Relaxed structures: Fm-3m Au(110) on R-3m KTbS2(10-14)

3 cells of Au(110) on 1 of KTbS2(10-14), with [001] along [1-210]; the film is strained by −0.9% and −1.8% in the plane and +2.3% along its normal. The learned potential PET-MAD placed the film on the substrate, for up to three pairs of terminations. DFT then relaxed up to 6 Å on each side of the interface, with the rest of the substrate held and the rest of the film rigid, and the same atoms of each slab alone.

The interface (24 Au, 7 K, 14 S and 7 Tb atoms), relaxed in r2SCAN+rVV10:
52
Lattice="4.0382 0 0 0 8.6423 0 0 0 44.8" pbc="T T F"
K 0.005 5.933 7.163
S 2.022 8.427 7.157
Tb 0 1.52 7.538
S 2.021 3.438 7.507
S 0 1.644 10.181
Tb 2.018 3.558 10.254
K 2.021 7.818 10.255
S 4.038 5.407 10.434
S 2.019 3.533 13.029
K 0 1.095 13.207
Tb 0 5.416 13.207
S 2.019 7.299 13.384
S 0 5.42 15.973
K 2.019 2.982 16.151
Tb 2.019 7.303 16.151
S 0 0.543 16.329
S 2.019 7.307 18.918
Tb 0 0.547 19.096
K 0 4.868 19.096
S 2.019 2.43 19.273
S 0.002 0.537 21.855
Tb 2.022 2.423 22.026
K 2.023 6.739 21.979
S 0.003 4.288 22.25
S 2.023 2.41 24.768
S 2.024 6.145 24.927
Tb 0.004 4.306 25.026
K 0.008 8.625 25.039
Au 2.044 2.686 27.269
Au 2.044 5.66 27.322
Au 2.041 8.496 27.616
Au 0.023 4.162 28.644
Au 0.023 1.321 28.787
Au 0.023 7.035 28.83
Au 2.042 2.739 30.2
Au 2.043 5.578 30.202
Au 2.042 8.489 30.411
Au 0.025 4.161 31.747
Au 0.024 1.322 31.777
Au 0.024 7.005 31.79
Au 2.044 2.722 33.268
Au 2.044 5.603 33.268
Au 2.044 8.483 33.268
Au 0.024 1.282 34.728
Au 0.024 4.163 34.728
Au 0.024 7.044 34.728
Au 2.045 2.72 36.313
Au 2.045 5.601 36.313
Au 2.045 8.482 36.313
Au 0.028 1.279 37.638
Au 0.028 4.16 37.638
Au 0.028 7.041 37.638

The slab of R-3m KTbS2(10-14) alone (7 K, 14 S and 7 Tb atoms), relaxed in r2SCAN+rVV10:
28
Lattice="4.0382 0 0 0 8.6423 0 0 0 32" pbc="T T F"
K 0.005 5.933 7.013
S 2.022 8.427 7.008
Tb 0 1.52 7.388
S 2.021 3.438 7.357
S 0 1.644 10.031
Tb 2.018 3.558 10.105
K 2.021 7.818 10.105
S 4.038 5.407 10.284
S 2.019 3.533 12.879
K 0 1.095 13.057
Tb 0 5.416 13.057
S 2.019 7.299 13.235
S 0 5.42 15.824
K 2.019 2.982 16.002
Tb 2.019 7.303 16.002
S 0 0.543 16.179
S 2.019 7.307 18.768
Tb 0 0.547 18.946
K 0 4.868 18.946
S 2.019 2.43 19.124
S 0 0.547 21.733
Tb 2.019 2.399 21.903
K 2.021 6.788 21.897
S 0 4.323 21.984
Tb 0.001 4.441 24.62
S 2.02 2.523 24.661
K 0.002 0.038 25.005
S 2.02 6.189 24.999

The strained slab of Fm-3m Au(110) alone (24 Au atoms), relaxed in r2SCAN+rVV10:
24
Lattice="4.0382 0 0 0 8.6423 0 0 0 24" pbc="T T F"
Au 2.046 2.724 6.942
Au 2.046 5.605 6.942
Au 2.046 8.485 6.942
Au 0.027 1.283 8.247
Au 0.027 4.164 8.247
Au 0.027 7.045 8.247
Au 2.046 2.724 9.798
Au 2.046 5.604 9.798
Au 2.046 8.485 9.798
Au 0.026 1.283 11.247
Au 0.026 4.164 11.247
Au 0.026 7.045 11.247
Au 2.045 2.724 12.756
Au 2.045 5.605 12.756
Au 2.045 8.485 12.756
Au 0.025 1.284 14.217
Au 0.025 4.165 14.217
Au 0.025 7.046 14.217
Au 2.045 2.722 15.801
Au 2.045 5.603 15.801
Au 2.045 8.484 15.801
Au 0.029 1.281 17.126
Au 0.029 4.162 17.126
Au 0.029 7.043 17.126
